Relaxed structures from a DFT study of atomic Ti adsorbed on Si-terminated TiSi(210) (axes b < c < a)

They can include metastable forms and reference structures, such as a clean host or a free molecule. Learned potentials proposed many of the starting structures, and made any amorphous part.

A slab (Si32Ti33, net moment 1.5 μB), relaxed in rev-vdW-DF2 with the first 36 atoms held:
65
Lattice="10.9641 0 0 -4.5495 8.8918 0 0 0 22.5" pbc="T T F"
Si -0.157 1.901 6
Si 4.657 3.206 6
Si -2.432 6.347 6
Si 2.382 7.652 6
Ti 2.087 3.151 6.142
Ti 6.984 4.295 6.142
Ti -0.188 7.597 6.142
Ti 4.709 8.741 6.142
Ti 1.447 0.019 6.636
Ti 6.344 1.162 6.636
Ti -0.828 4.465 6.636
Ti 4.069 5.608 6.636
Si 3.774 1.107 6.778
Si 8.588 2.413 6.778
Si 1.499 5.553 6.778
Si 6.313 6.859 6.778
Si 8.401 0.67 8.426
Si 2.251 1.975 8.426
Si 6.126 5.116 8.426
Si -0.024 6.421 8.426
Ti -0.319 1.92 8.568
Ti 4.578 3.064 8.568
Ti -2.594 6.366 8.568
Ti 2.303 7.51 8.568
Ti 7.73 3.234 9.062
Ti 1.663 4.377 9.062
Ti 5.455 7.68 9.062
Ti -0.612 8.823 9.062
Si 6.182 1.181 9.204
Si -0.907 4.322 9.204
Si 3.907 5.627 9.204
Si -3.182 8.768 9.204
Si -0.155 0.744 10.852
Si 3.72 3.885 10.852
Si -2.43 5.19 10.852
Si 1.445 8.331 10.852
Ti 8.229 0.707 11.016
Ti 2.171 1.817 11.047
Ti 5.96 5.115 11.023
Ti -0.101 6.265 11.055
Ti 5.314 1.991 11.512
Ti -0.75 3.151 11.515
Ti 3.04 6.431 11.518
Ti -3.019 7.581 11.528
Si 7.626 3.126 11.647
Si 1.52 4.341 11.642
Si 5.355 7.567 11.559
Si -0.763 8.782 11.636
Ti -0.272 0.626 13.342
Si 3.834 8.348 13.302
Ti 3.599 3.906 13.365
Ti -2.486 5.072 13.362
Ti 1.288 8.346 13.366
Si 1.309 2.727 13.535
Si 6.192 3.882 13.535
Si -0.983 7.163 13.559
Ti 5.576 6.331 13.691
Ti 2.931 0.811 13.784
Ti 7.904 1.861 13.795
Ti 0.685 5.277 13.796
Si 5.243 1.817 14.201
Si -0.929 3.204 14.197
Si -3.278 7.633 14.248
Si 3.026 6.308 14.29
Ti 5.179 8.199 15.42

A slab (Si32Ti33, net moment 1.8 μB), relaxed in rev-vdW-DF2 with the first 36 atoms held:
65
Lattice="10.9641 0 0 -4.5495 8.8918 0 0 0 22.5" pbc="T T F"
Si -0.157 1.901 6
Si 4.657 3.206 6
Si -2.432 6.347 6
Si 2.382 7.652 6
Ti 2.087 3.151 6.142
Ti 6.984 4.295 6.142
Ti -0.188 7.597 6.142
Ti 4.709 8.741 6.142
Ti 1.447 0.019 6.636
Ti 6.344 1.162 6.636
Ti -0.828 4.465 6.636
Ti 4.069 5.608 6.636
Si 3.774 1.107 6.778
Si 8.588 2.413 6.778
Si 1.499 5.553 6.778
Si 6.313 6.859 6.778
Si 8.401 0.67 8.426
Si 2.251 1.975 8.426
Si 6.126 5.116 8.426
Si -0.024 6.421 8.426
Ti -0.319 1.92 8.568
Ti 4.578 3.064 8.568
Ti -2.594 6.366 8.568
Ti 2.303 7.51 8.568
Ti 7.73 3.234 9.062
Ti 1.663 4.377 9.062
Ti 5.455 7.68 9.062
Ti -0.612 8.823 9.062
Si 6.182 1.181 9.204
Si -0.907 4.322 9.204
Si 3.907 5.627 9.204
Si -3.182 8.768 9.204
Si -0.155 0.744 10.852
Si 3.72 3.885 10.852
Si -2.43 5.19 10.852
Si 1.445 8.331 10.852
Ti 8.231 0.694 11.049
Ti 2.164 1.827 11.046
Ti 5.952 5.145 11.034
Ti -0.106 6.268 11.026
Ti 5.317 2.001 11.506
Ti -0.75 3.139 11.533
Ti 3.051 6.447 11.512
Ti -3.018 7.598 11.533
Si 7.619 3.123 11.623
Si 1.516 4.351 11.633
Si 5.352 7.585 11.642
Si -0.754 8.816 11.613
Ti -2.53 5.074 13.292
Ti -0.201 0.619 13.378
Ti 3.59 3.902 13.353
Si -0.967 7.171 13.407
Ti 1.32 8.35 13.36
Si 1.314 2.727 13.531
Si 6.151 3.902 13.498
Si 3.908 8.369 13.54
Ti 2.936 0.817 13.775
Ti 7.874 1.923 13.789
Ti 0.655 5.281 13.788
Ti 5.597 6.342 13.787
Si 5.238 1.823 14.192
Si 2.981 6.274 14.195
Si -0.929 3.23 14.289
Si -3.167 7.599 14.277
Ti -1.491 5.632 15.464
